Relaxed structures: I4/mmm Pt2Si(101) on P-62m Yb3Si5(10-10)

2 cells of Pt2Si(101) on 1 of Yb3Si5(10-10), with [11-1] along [0001]; the film is strained by +3.9% and −1.5% in the plane and −1.0% along its normal. The learned potential PET-MAD placed the film on the substrate, for up to three pairs of terminations. DFT then relaxed up to 6 Å on each side of the interface, with the rest of the substrate held and the rest of the film rigid, and the same atoms of each slab alone.

The interface (16 Pt, 18 Si and 6 Yb atoms), relaxed in r2SCAN+rVV10:
40
Lattice="4.1975 0 0 0 6.8519 0 0 0 36" pbc="T T F"
Si 2.098 2.353 6.552
Yb 0.002 4.483 6.693
Yb 0.002 1.076 8.51
Si 2.099 3.31 8.629
Si 2.1 5.651 8.589
Si 2.099 6.833 10.623
Si 2.099 2.296 10.746
Yb 0.001 4.519 10.672
Yb 4.194 1.061 12.569
Si 2.096 5.49 12.571
Si 2.088 2.346 14.487
Si 2.093 6.847 14.462
Yb 4.188 4.532 14.63
Yb 4.19 0.97 16.412
Si 2.091 5.669 16.422
Si 2.071 3.302 16.67
Pt 4.159 3.341 18.136
Pt 2.093 6.736 18.484
Si 2.09 2.184 19.046
Si 4.193 5.583 19.091
Pt 0.012 1.056 19.926
Pt 2.098 4.402 19.924
Pt 2.176 2.12 21.534
Pt 0.076 5.543 21.531
Si 2.211 4.42 22.339
Si 0.112 0.986 22.351
Pt 0.15 3.287 23.137
Pt 2.248 6.713 23.137
Pt 0.261 1.044 24.776
Pt 2.36 4.47 24.776
Si 0.273 3.343 25.56
Si 2.372 6.769 25.56
Pt 2.392 2.21 26.386
Pt 0.293 5.636 26.386
Pt 0.304 3.302 27.947
Pt 2.403 6.728 27.947
Si 2.401 2.12 28.91
Si 0.302 5.545 28.91
Pt 0.301 0.998 29.329
Pt 2.4 4.424 29.329

The strained slab of I4/mmm Pt2Si(101) alone (16 Pt and 8 Si atoms), relaxed in r2SCAN+rVV10:
24
Lattice="4.1975 0 0 0 6.8519 0 0 0 24" pbc="T T F"
Pt 0.012 3.289 6.63
Pt 2.111 6.715 6.631
Si 2.116 2.163 7.056
Si 0.018 5.589 7.056
Pt 0.018 0.98 7.998
Pt 2.116 4.406 7.997
Pt 2.135 2.068 9.57
Pt 0.036 5.494 9.57
Si 0.05 0.919 10.38
Si 2.148 4.345 10.38
Pt 0.061 3.206 11.182
Pt 2.16 6.632 11.182
Pt 0.172 0.964 12.82
Pt 2.271 4.39 12.82
Si 0.184 3.262 13.605
Si 2.283 6.688 13.605
Pt 2.304 2.129 14.43
Pt 0.205 5.555 14.43
Pt 0.216 3.222 15.991
Pt 2.315 6.648 15.991
Si 2.312 2.039 16.955
Si 0.214 5.465 16.955
Pt 0.213 0.918 17.373
Pt 2.312 4.344 17.373

The interface (16 Pt, 18 Si and 6 Yb atoms), relaxed in r2SCAN+rVV10:
40
Lattice="4.1975 0 0 0 6.8519 0 0 0 35.84" pbc="T T F"
Yb 0.003 1.116 6.585
Si 2.102 3.359 6.612
Si 2.099 5.687 6.647
Si 2.102 2.329 8.716
Yb 0.002 4.531 8.693
Si 2.099 6.84 8.682
Yb 4.197 1.177 10.692
Si 2.099 5.618 10.698
Si 2.053 2.553 12.433
Si 2.061 0.166 12.586
Yb 4.172 4.76 12.743
Yb 4.139 1.335 14.459
Si 2.043 3.52 14.599
Si 2.106 5.919 14.632
Yb 0.069 5.194 16.539
Si 1.704 2.344 16.701
Pt 3.703 1.313 17.461
Pt 2.302 4.114 18.352
Si 2.477 6.474 18.857
Si 0.189 2.998 19.056
Pt 2.218 1.8 19.833
Pt 0.274 5.379 19.753
Pt 2.391 6.369 21.4
Pt 0.269 2.969 21.463
Si 2.394 1.817 22.216
Si 0.297 5.261 22.203
Pt 0.321 0.681 23.024
Pt 2.42 4.107 23.024
Pt 2.531 1.865 24.662
Pt 0.432 5.291 24.662
Si 0.445 0.737 25.447
Si 2.543 4.163 25.447
Pt 0.465 3.03 26.272
Pt 2.564 6.456 26.272
Pt 0.476 0.697 27.834
Pt 2.575 4.123 27.834
Si 0.474 2.94 28.797
Si 2.573 6.366 28.797
Pt 2.572 1.819 29.215
Pt 0.473 5.245 29.215
